Relaxed structures: P63/mmc Ru(0001) on Fm-3m NaI(100)

10 cells of Ru(0001) on 3 of NaI(100), with [1-100] along [011]; the film is strained by +0.3% and −3.5% in the plane and +0.9% along its normal. The learned potential PET-MAD placed the film on the substrate, for up to three pairs of terminations. DFT then relaxed up to 6 Å on each side of the interface, with the rest of the substrate held and the rest of the film rigid, and the same atoms of each slab alone.

The interface (I18Na18Ru60), relaxed in r2SCAN+rVV10:
96
Lattice="4.512 0 0 0 13.5359 0 0 0 43.2" pbc="T T F"
I 0.006 -0.001 6.86
I 0.006 4.511 6.86
I 0.006 9.023 6.86
Na 2.263 2.256 7.033
Na 2.263 6.768 7.033
Na 2.263 11.28 7.033
Na 0.012 0.005 10.07
I 2.259 2.257 10.135
Na 0.012 4.517 10.07
I 2.259 6.769 10.135
Na 0.012 9.028 10.07
I 2.259 11.281 10.135
I 0 0 13.292
Na 2.256 2.256 13.292
I 0 4.512 13.292
Na 2.256 6.768 13.292
I 0 9.024 13.292
Na 2.256 11.28 13.292
Na 0 0 16.483
I 2.256 2.256 16.483
Na 0 4.512 16.483
I 2.256 6.768 16.483
Na 0 9.024 16.483
I 2.256 11.28 16.483
Na 2.253 2.255 19.643
Na 2.251 6.776 19.649
Na 2.251 11.27 19.649
I 4.508 4.523 19.681
I 4.505 9.023 19.66
I 4.508 13.522 19.681
I 2.235 2.255 22.821
Na 4.468 9.023 22.837
Na 4.478 4.527 22.873
I 2.216 6.811 22.878
I 2.216 11.236 22.88
Na 4.478 13.519 22.872
Ru 2.299 2.251 25.68
Ru 2.303 7.662 25.694
Ru 2.304 10.376 25.695
Ru 0.053 0.878 25.806
Ru 0.053 3.624 25.806
Ru 2.316 4.946 25.76
Ru 0.055 6.293 25.788
Ru 0.06 9.019 25.812
Ru 0.055 11.745 25.788
Ru 2.316 13.092 25.76
Ru 3.026 0.899 27.813
Ru 3.026 3.603 27.814
Ru 3.032 6.313 27.814
Ru 0.778 7.673 27.848
Ru 3.027 9.019 27.804
Ru 0.778 10.365 27.848
Ru 3.032 11.725 27.814
Ru 0.779 2.251 27.867
Ru 0.779 4.957 27.851
Ru 0.779 13.082 27.851
Ru 0.033 0.898 29.978
Ru 2.3 2.251 29.981
Ru 0.033 3.604 29.978
Ru 2.3 4.96 29.982
Ru 0.034 6.314 29.976
Ru 2.297 7.666 29.975
Ru 0.034 9.019 29.979
Ru 2.297 10.372 29.975
Ru 0.034 11.723 29.977
Ru 2.3 13.078 29.982
Ru 3.026 0.897 32.149
Ru 0.77 2.251 32.149
Ru 3.026 3.604 32.149
Ru 0.77 4.958 32.149
Ru 3.026 6.311 32.149
Ru 0.77 7.665 32.149
Ru 3.026 9.019 32.149
Ru 0.77 10.372 32.149
Ru 3.026 11.726 32.149
Ru 0.77 13.079 32.149
Ru 0.035 0.898 34.311
Ru 2.291 2.252 34.311
Ru 0.035 3.605 34.311
Ru 2.291 4.959 34.311
Ru 0.035 6.312 34.311
Ru 2.291 7.666 34.311
Ru 0.035 9.02 34.311
Ru 2.291 10.373 34.311
Ru 0.035 11.727 34.311
Ru 2.291 13.08 34.311
Ru 3.02 0.898 36.386
Ru 0.764 2.252 36.386
Ru 3.02 3.605 36.386
Ru 0.764 4.959 36.386
Ru 3.02 6.312 36.386
Ru 0.764 7.666 36.386
Ru 3.02 9.019 36.386
Ru 0.764 10.373 36.386
Ru 3.02 11.727 36.386
Ru 0.764 13.08 36.386

The strained slab of P63/mmc Ru(0001) alone (Ru60), relaxed in r2SCAN+rVV10:
60
Lattice="4.512 0 0 0 13.5359 0 0 0 24" pbc="T T F"
Ru 0.031 0.897 6.68
Ru 2.287 2.251 6.68
Ru 0.031 3.605 6.68
Ru 2.287 4.958 6.68
Ru 0.031 6.312 6.68
Ru 2.287 7.665 6.68
Ru 0.031 9.019 6.68
Ru 2.287 10.373 6.68
Ru 0.031 11.726 6.68
Ru 2.287 13.08 6.68
Ru 3.015 0.897 8.752
Ru 0.759 2.251 8.752
Ru 3.015 3.605 8.752
Ru 0.759 4.958 8.752
Ru 3.015 6.312 8.752
Ru 0.759 7.665 8.752
Ru 3.015 9.019 8.752
Ru 0.759 10.372 8.752
Ru 3.015 11.726 8.752
Ru 0.759 13.08 8.752
Ru 0.027 0.897 10.893
Ru 2.283 2.251 10.893
Ru 0.027 3.605 10.893
Ru 2.283 4.958 10.893
Ru 0.027 6.312 10.893
Ru 2.283 7.665 10.893
Ru 0.027 9.019 10.893
Ru 2.283 10.373 10.893
Ru 0.027 11.726 10.893
Ru 2.283 13.08 10.893
Ru 3.022 0.898 13.067
Ru 0.766 2.251 13.067
Ru 3.022 3.605 13.067
Ru 0.766 4.958 13.067
Ru 3.022 6.312 13.067
Ru 0.766 7.665 13.067
Ru 3.022 9.019 13.067
Ru 0.766 10.373 13.067
Ru 3.022 11.726 13.067
Ru 0.766 13.08 13.067
Ru 0.031 0.898 15.23
Ru 2.287 2.252 15.23
Ru 0.031 3.606 15.23
Ru 2.287 4.959 15.23
Ru 0.031 6.313 15.23
Ru 2.287 7.666 15.23
Ru 0.031 9.02 15.23
Ru 2.287 10.373 15.23
Ru 0.031 11.727 15.23
Ru 2.287 13.081 15.23
Ru 3.016 0.898 17.305
Ru 0.76 2.252 17.305
Ru 3.016 3.606 17.305
Ru 0.76 4.959 17.305
Ru 3.016 6.313 17.305
Ru 0.76 7.666 17.305
Ru 3.016 9.02 17.305
Ru 0.76 10.373 17.305
Ru 3.016 11.727 17.305
Ru 0.76 13.081 17.305
